Relaxed structures: MgY3C

In MgY3C, every Y atom was replaced by Sc or Lu. Each began in the structure of MgY3C, and the atoms and the lattice relaxed within its symmetry.

MgY3C (Pm-3m), relaxed in r2SCAN-L (VASP):
{"group": "Pm-3m", "cell": {"a": 4.969}, "sites": [["C", "1b", 0.5, 0.5, 0.5], ["Mg", "1a", 0, 0, 0], ["Y", "3c", 0, 0.5, 0.5]]}

MgY3C (Pm-3m), relaxed in LAK (VASP):
{"group": "Pm-3m", "cell": {"a": 5.034}, "sites": [["C", "1b", 0.5, 0.5, 0.5], ["Mg", "1a", 0, 0, 0], ["Y", "3c", 0, 0.5, 0.5]]}

MgY3C (Pm-3m), relaxed in vdW-DF-cx (SIESTA):
{"group": "Pm-3m", "cell": {"a": 4.946}, "sites": [["C", "1b", 0.5, 0.5, 0.5], ["Mg", "1a", 0, 0, 0], ["Y", "3c", 0, 0.5, 0.5]]}

MgSc3C (Pm-3m), relaxed in LDA (Quantum ESPRESSO):
{"group": "Pm-3m", "cell": {"a": 4.517}, "sites": [["C", "1b", 0.5, 0.5, 0.5], ["Mg", "1a", 0, 0, 0], ["Sc", "3c", 0, 0.5, 0.5]]}

MgSc3C (Pm-3m), relaxed in r2SCAN-L (VASP):
{"group": "Pm-3m", "cell": {"a": 4.593}, "sites": [["C", "1b", 0.5, 0.5, 0.5], ["Mg", "1a", 0, 0, 0], ["Sc", "3c", 0, 0.5, 0.5]]}

MgSc3C (Pm-3m), relaxed in LAK (VASP):
{"group": "Pm-3m", "cell": {"a": 4.638}, "sites": [["C", "1b", 0.5, 0.5, 0.5], ["Mg", "1a", 0, 0, 0], ["Sc", "3c", 0, 0.5, 0.5]]}

MgSc3C (Pm-3m), relaxed in vdW-DF-cx (SIESTA):
{"group": "Pm-3m", "cell": {"a": 4.583}, "sites": [["C", "1b", 0.5, 0.5, 0.5], ["Mg", "1a", 0, 0, 0], ["Sc", "3c", 0, 0.5, 0.5]]}

MgLu3C (Pm-3m), relaxed in PBEsol (VASP):
{"group": "Pm-3m", "cell": {"a": 4.789}, "sites": [["C", "1b", 0.5, 0.5, 0.5], ["Lu", "3c", 0, 0.5, 0.5], ["Mg", "1a", 0, 0, 0]]}

MgLu3C (Pm-3m), relaxed in r2SCAN-L (VASP):
{"group": "Pm-3m", "cell": {"a": 4.826}, "sites": [["C", "1b", 0.5, 0.5, 0.5], ["Lu", "3c", 0, 0.5, 0.5], ["Mg", "1a", 0, 0, 0]]}

MgLu3C (Pm-3m), relaxed in LAK (VASP):
{"group": "Pm-3m", "cell": {"a": 4.866}, "sites": [["C", "1b", 0.5, 0.5, 0.5], ["Lu", "3c", 0, 0.5, 0.5], ["Mg", "1a", 0, 0, 0]]}

MgLu3C (Pm-3m), relaxed in vdW-DF-cx (SIESTA):
{"group": "Pm-3m", "cell": {"a": 4.799}, "sites": [["C", "1b", 0.5, 0.5, 0.5], ["Lu", "3c", 0, 0.5, 0.5], ["Mg", "1a", 0, 0, 0]]}

MgLu3C (Pm-3m), held on the lattice of MgY3C, relaxed in r2SCAN (VASP):
{"group": "Pm-3m", "cell": {"a": 4.993}, "sites": [["C", "1b", 0.5, 0.5, 0.5], ["Lu", "3c", 0, 0.5, 0.5], ["Mg", "1a", 0, 0, 0]]}

MgLu3C (Pm-3m), held on the lattice of MgY3C, relaxed in PBEsol (VASP):
{"group": "Pm-3m", "cell": {"a": 4.928}, "sites": [["C", "1b", 0.5, 0.5, 0.5], ["Lu", "3c", 0, 0.5, 0.5], ["Mg", "1a", 0, 0, 0]]}

MgLu3C (Pm-3m), held on the lattice of MgY3C, relaxed in r2SCAN-L (VASP):
{"group": "Pm-3m", "cell": {"a": 4.969}, "sites": [["C", "1b", 0.5, 0.5, 0.5], ["Lu", "3c", 0, 0.5, 0.5], ["Mg", "1a", 0, 0, 0]]}

MgLu3C (Pm-3m), held on the lattice of MgY3C, relaxed in LAK (VASP):
{"group": "Pm-3m", "cell": {"a": 5.034}, "sites": [["C", "1b", 0.5, 0.5, 0.5], ["Lu", "3c", 0, 0.5, 0.5], ["Mg", "1a", 0, 0, 0]]}

MgLu3C (Pm-3m), held on the lattice of MgY3C, relaxed in vdW-DF-cx (SIESTA):
{"group": "Pm-3m", "cell": {"a": 4.946}, "sites": [["C", "1b", 0.5, 0.5, 0.5], ["Lu", "3c", 0, 0.5, 0.5], ["Mg", "1a", 0, 0, 0]]}
